Relaxed structures from a DFT study of gaseous InCl2(NMe2); name: dichloro(dimethylamido)indium

They can include metastable forms and fragments. An ion may have rearranged or come apart. Learned potentials proposed many of the starting structures.

The cation of InCl2(NMe2) (2 C, 2 Cl, 6 H, 1 In and 1 N atoms, charge +1, doublet), relaxed in ωB97X-D3(BJ):
12
pbc="F F F"
In -1.808 1.035 0.435
Cl -2.779 0.015 2.183
Cl -2.011 2.724 -1.029
C 0.86 0.325 -1.142
N 0.042 -0.024 -0.012
C 0.508 -1.109 0.811
H 0.773 -0.474 -1.893
H 0.539 1.267 -1.584
H 1.913 0.372 -0.845
H 0.861 -1.935 0.185
H -0.269 -1.443 1.497
H 1.371 -0.754 1.393

The anion of InCl2(NMe2) (2 C, 2 Cl, 6 H, 1 In and 1 N atoms, charge -1, doublet), relaxed in ωB97X-D3(BJ):
12
pbc="F F F"
In -1.205 1.407 0.834
Cl -2.959 0.162 2.017
Cl -2.178 2.632 -1.058
C 0.87 0.293 -1.107
N -0.074 -0.1 -0.093
C 0.434 -1.165 0.733
H 1.083 -0.546 -1.792
H 0.462 1.113 -1.705
H 1.848 0.622 -0.701
H 0.628 -2.071 0.131
H -0.297 -1.429 1.502
H 1.389 -0.917 1.24
